Relaxed surfaces of Zn2MgSe3 (Cmc21)

Miller indices refer to the conventional cell with roughly a = 12.2 Å, b = 7.0 Å, c = 6.6 Å. A slab's termination, or an adsorbate's site, needn't be the most stable one. Unless it was free, the lattice is the bulk crystal's, which may come from another functional.

A (100) slab (4 Mg, 12 Se and 8 Zn atoms), relaxed in r2SCAN:
24
Lattice="6.6511 0 0 0 7.0596 0 0 0 24.6545" pbc="T T F"
Se 0.861 1.223 7.034
Se 4.187 5.837 7.034
Zn 3.08 0.756 7.701
Zn 6.406 6.304 7.701
Mg 0.078 2.336 9.187
Mg 3.404 4.724 9.187
Se 4.14 2.256 9.287
Se 0.814 4.804 9.287
Se 0.913 1.15 11.345
Se 4.239 5.91 11.345
Zn 3.382 1.16 11.372
Zn 0.057 5.899 11.372
Zn 0.057 2.37 13.283
Se 4.239 2.38 13.309
Se 0.913 4.68 13.309
Zn 3.382 4.69 13.283
Se 0.814 1.274 15.368
Se 4.14 5.785 15.368
Mg 3.404 1.194 15.467
Mg 0.078 5.865 15.467
Zn 6.406 2.774 16.954
Zn 3.08 4.285 16.954
Se 4.187 2.307 17.621
Se 0.861 4.753 17.621

A (110) slab (4 Mg, 12 Se and 8 Zn atoms), relaxed in r2SCAN with the first 8 atoms held:
24
Lattice="6.6511 0 0 0 7.0595 0 0 0 24.6529" pbc="T T F"
Zn 6.649 1.203 11.307
Se 4.187 1.26 11.308
Mg 3.329 5.895 11.329
Se 0.758 5.924 11.379
Se 0.861 2.395 13.274
Zn 3.324 2.368 13.323
Se 4.187 4.664 13.419
Zn 6.649 4.692 13.369
Se 0.809 5.848 7.043
Se 4.142 1.234 7.175
Zn 6.395 0.773 7.746
Zn 3.035 6.268 7.712
Zn 3.353 2.295 9.212
Mg 0.025 4.713 9.192
Se 4.085 4.671 9.2
Se 0.865 2.276 9.272
Se 4.085 1.144 15.314
Mg 0.023 1.176 15.426
Se 0.877 5.795 15.384
Zn 3.373 5.832 15.45
Zn 6.372 4.335 16.936
Mg 3.055 2.746 17.006
Se 0.683 2.293 17.621
Se 4.164 4.921 17.55

A (010) slab (6 Mg, 18 Se and 12 Zn atoms), relaxed in r2SCAN:
36
Lattice="6.6511 0 0 0 12.2273 0 0 0 22.6399" pbc="T T F"
Se 0.825 2.111 6.973
Se 0.825 10.116 6.973
Se 0.676 6.114 7.072
Zn 2.996 2.049 7.79
Mg 3.045 6.114 7.759
Zn 2.996 10.179 7.79
Mg 0.117 0 8.23
Se 4.15 0 8.344
Zn 0.143 4.058 8.253
Zn 0.143 8.17 8.253
Se 4.258 3.991 8.447
Se 4.258 8.236 8.447
Se 0.939 4.002 10.633
Se 0.939 8.226 10.633
Se 0.834 0 10.751
Mg 3.415 0 10.841
Zn 3.407 4.051 10.787
Zn 3.407 8.177 10.787
Mg 0.09 6.114 11.799
Zn 0.081 2.063 11.853
Se 4.16 6.114 11.889
Zn 0.081 10.164 11.853
Se 4.265 2.112 12.007
Se 4.265 10.115 12.007
Se 0.933 2.122 14.193
Se 0.933 10.105 14.193
Se 0.824 6.114 14.296
Zn 3.469 2.056 14.387
Mg 3.442 6.114 14.41
Zn 3.469 10.171 14.387
Zn 6.321 4.065 14.85
Zn 6.321 8.162 14.85
Mg 6.37 0 14.881
Se 4.002 0 15.568
Se 4.15 4.003 15.667
Se 4.15 8.224 15.667

A (310) slab (6 Mg, 18 Se and 12 Zn atoms), relaxed in r2SCAN:
36
Lattice="6.6511 0 0 0 12.2275 0 0 0 22.6398" pbc="T T F"
Se 4.143 0.076 6.968
Se 4.005 8.091 6.964
Se 4.153 4.077 7.096
Mg 6.34 8.104 7.724
Zn 6.314 0.063 7.786
Zn 6.361 4.042 7.832
Zn 3.477 2.035 8.23
Zn 3.473 6.109 8.25
Se 0.93 2.031 8.342
Mg 3.42 10.213 8.253
Se 0.939 6.022 8.449
Se 0.812 10.268 8.448
Se 4.178 1.964 10.635
Se 4.269 6.199 10.629
Se 4.251 10.19 10.748
Mg 0.105 2.013 10.81
Zn 0.085 6.133 10.785
Zn 0.071 10.187 10.83
Mg 3.43 4.101 11.83
Zn 3.397 8.155 11.81
Se 0.926 8.152 11.892
Zn 3.411 12.209 11.855
Se 0.853 4.15 12.005
Se 0.944 12.142 12.011
Se 4.265 0.091 14.191
Se 4.138 8.073 14.192
Se 4.256 4.082 14.298
Zn 0.147 0.004 14.39
Zn 0.151 4.079 14.41
Mg 0.094 8.128 14.387
Zn 3.035 2.071 14.807
Zn 2.988 6.051 14.853
Mg 3.014 10.238 14.916
Se 0.827 2.037 15.544
Se 0.817 6.038 15.672
Se 0.679 10.251 15.676
